Relaxed structures: P4/mmm FePt(100) on P-6m2 WC(10-10)

3 cells of FePt(100) on 4 of WC(10-10), with [010] along [0001]; the film is strained by +4.4% and +3.9% in the plane and −4.6% along its normal. The learned potential PET-MAD placed the film on the substrate, for up to three pairs of terminations. DFT then relaxed up to 6 Å on each side of the interface, with the rest of the substrate held and the rest of the film rigid, and the same atoms of each slab alone.

The interface (20 C, 15 Fe, 15 Pt and 20 W atoms), relaxed in r2SCAN+rVV10:
70
Lattice="2.8329 0 0 0 11.6196 0 0 0 38.4" pbc="T T F"
W 2.83 0 7.151
W 2.83 2.905 7.151
W 2.83 5.809 7.151
W 2.83 8.714 7.151
C 1.413 1.452 7.878
C 1.413 4.357 7.878
C 1.413 7.262 7.878
C 1.413 10.167 7.878
W 2.831 1.453 9.582
W 2.831 4.357 9.582
W 2.831 7.262 9.582
W 2.831 10.167 9.582
C 1.411 0 10.438
C 1.411 2.905 10.438
C 1.411 5.81 10.438
C 1.411 8.715 10.438
W 0 0 12.112
W 0 2.905 12.112
W 0 5.81 12.112
W 0 8.715 12.112
C 1.416 1.453 12.951
C 1.416 4.357 12.951
C 1.416 7.262 12.951
C 1.416 10.167 12.951
W 0 1.459 14.644
W 0 4.355 14.613
W 0 7.266 14.613
W 0 10.163 14.644
C 1.417 5.811 15.397
C 1.417 0.002 15.486
C 1.417 2.916 15.481
C 1.417 8.706 15.481
W 0 5.811 17.067
W 0 0.002 17.17
W 0 2.942 17.182
W 0 8.682 17.18
C 1.417 1.477 17.799
C 1.417 10.147 17.797
C 1.417 4.438 17.903
C 1.417 7.188 17.894
Fe 1.417 5.827 19.346
Fe 1.417 1.929 19.633
Fe 1.417 9.736 19.638
Pt 0 0.024 20.624
Pt 0 3.916 20.584
Pt 0 7.748 20.577
Fe 1.417 5.838 21.997
Fe 1.417 1.983 22.126
Fe 1.417 9.692 22.132
Pt 0 0.031 23.303
Pt 0 3.937 23.279
Pt 0 7.743 23.277
Fe 1.417 1.967 24.654
Fe 1.417 5.84 24.654
Fe 1.417 9.713 24.654
Pt 0.001 0.03 25.955
Pt 0.001 3.904 25.955
Pt 0.001 7.777 25.955
Fe 1.417 1.967 27.256
Fe 1.417 5.84 27.256
Fe 1.417 9.713 27.256
Pt 0.001 0.03 28.558
Pt 0.001 3.904 28.558
Pt 0.001 7.777 28.558
Fe 1.417 1.967 29.859
Fe 1.417 5.84 29.859
Fe 1.417 9.713 29.859
Pt 0.001 0.03 31.16
Pt 0.001 3.904 31.16
Pt 0.001 7.777 31.16

The strained slab of P4/mmm FePt(100) alone (15 Fe and 15 Pt atoms), relaxed in r2SCAN+rVV10:
30
Lattice="2.8329 0 0 0 11.6196 0 0 0 25.6" pbc="T T F"
Fe 1.418 1.989 7.104
Fe 1.418 5.862 7.104
Fe 1.418 9.735 7.104
Pt 0.001 0.052 8.021
Pt 0.001 3.925 8.021
Pt 0.001 7.799 8.021
Fe 1.418 1.989 9.496
Fe 1.418 5.862 9.496
Fe 1.418 9.736 9.496
Pt 0.002 0.053 10.766
Pt 0.002 3.926 10.766
Pt 0.002 7.799 10.766
Fe 1.418 1.989 12.149
Fe 1.418 5.862 12.149
Fe 1.418 9.736 12.149
Pt 0.001 0.053 13.451
Pt 0.001 3.926 13.451
Pt 0.001 7.799 13.451
Fe 1.418 1.989 14.752
Fe 1.418 5.862 14.752
Fe 1.418 9.736 14.752
Pt 0.001 0.053 16.053
Pt 0.001 3.926 16.053
Pt 0.001 7.799 16.053
Fe 1.418 1.989 17.355
Fe 1.418 5.862 17.355
Fe 1.418 9.736 17.355
Pt 0.001 0.053 18.656
Pt 0.001 3.926 18.656
Pt 0.001 7.799 18.656

The interface (20 C, 15 Fe, 15 Pt and 20 W atoms), relaxed in r2SCAN+rVV10:
70
Lattice="2.8329 0 0 0 11.6196 0 0 0 38.4" pbc="T T F"
W 2.83 0 7.066
W 2.83 2.905 7.066
W 2.83 5.809 7.066
W 2.83 8.714 7.066
C 1.413 1.452 7.792
C 1.413 4.357 7.792
C 1.413 7.262 7.792
C 1.413 10.167 7.792
W 2.831 1.453 9.497
W 2.831 4.357 9.497
W 2.831 7.262 9.497
W 2.831 10.167 9.497
C 1.411 0 10.353
C 1.411 2.905 10.353
C 1.411 5.81 10.353
C 1.411 8.715 10.353
W 0 0 12.027
W 0 2.905 12.027
W 0 5.81 12.027
W 0 8.715 12.027
C 1.416 1.453 12.866
C 1.416 4.357 12.866
C 1.416 7.262 12.866
C 1.416 10.167 12.866
W 0 1.452 14.537
W 0 4.356 14.538
W 0 7.251 14.546
W 0 10.176 14.546
C 1.417 2.904 15.348
C 1.417 0.013 15.389
C 1.417 5.795 15.39
C 1.417 8.713 15.373
W 0.001 2.903 17.025
W 0.001 8.712 17.037
W 0.001 0.02 17.086
W 0.001 5.785 17.088
C 1.417 7.259 17.694
C 1.417 10.165 17.684
C 1.417 1.505 17.816
C 1.417 4.3 17.818
Pt 1.417 2.888 19.515
Pt 1.418 6.703 19.611
Pt 1.418 10.663 19.612
Fe 0.001 0.939 20.904
Fe 0.001 4.811 20.911
Fe 0.002 8.684 20.91
Pt 1.418 2.873 22.199
Pt 1.418 6.726 22.25
Pt 1.418 10.64 22.251
Fe 0.002 0.948 23.578
Fe 0.002 4.799 23.578
Fe 0.002 8.684 23.568
Pt 1.418 2.873 24.904
Pt 1.418 6.747 24.904
Pt 1.418 10.62 24.904
Fe 0.002 0.937 26.206
Fe 0.002 4.81 26.206
Fe 0.002 8.683 26.206
Pt 1.418 2.873 27.507
Pt 1.418 6.747 27.507
Pt 1.418 10.62 27.507
Fe 0.002 0.937 28.808
Fe 0.002 4.81 28.808
Fe 0.002 8.683 28.808
Pt 1.418 2.873 30.11
Pt 1.418 6.747 30.11
Pt 1.418 10.62 30.11
Fe 0.002 0.937 31.411
Fe 0.002 4.81 31.411
Fe 0.002 8.683 31.411

The strained slab of P4/mmm FePt(100) alone (15 Fe and 15 Pt atoms), relaxed in r2SCAN+rVV10:
30
Lattice="2.8329 0 0 0 11.6196 0 0 0 25.6" pbc="T T F"
Pt 1.419 2.873 6.9
Pt 1.419 6.746 6.9
Pt 1.419 10.62 6.9
Fe 0.003 0.936 8.117
Fe 0.003 4.809 8.117
Fe 0.003 8.683 8.117
Pt 1.42 2.873 9.504
Pt 1.42 6.746 9.504
Pt 1.42 10.619 9.504
Fe 0.004 0.936 10.85
Fe 0.004 4.809 10.85
Fe 0.004 8.683 10.85
Pt 1.42 2.873 12.149
Pt 1.42 6.746 12.149
Pt 1.42 10.619 12.149
Fe 0.004 0.936 13.451
Fe 0.004 4.809 13.451
Fe 0.004 8.683 13.451
Pt 1.42 2.873 14.752
Pt 1.42 6.746 14.752
Pt 1.42 10.619 14.752
Fe 0.004 0.936 16.053
Fe 0.004 4.809 16.053
Fe 0.004 8.683 16.053
Pt 1.42 2.873 17.355
Pt 1.42 6.746 17.355
Pt 1.42 10.619 17.355
Fe 0.004 0.936 18.656
Fe 0.004 4.809 18.656
Fe 0.004 8.683 18.656
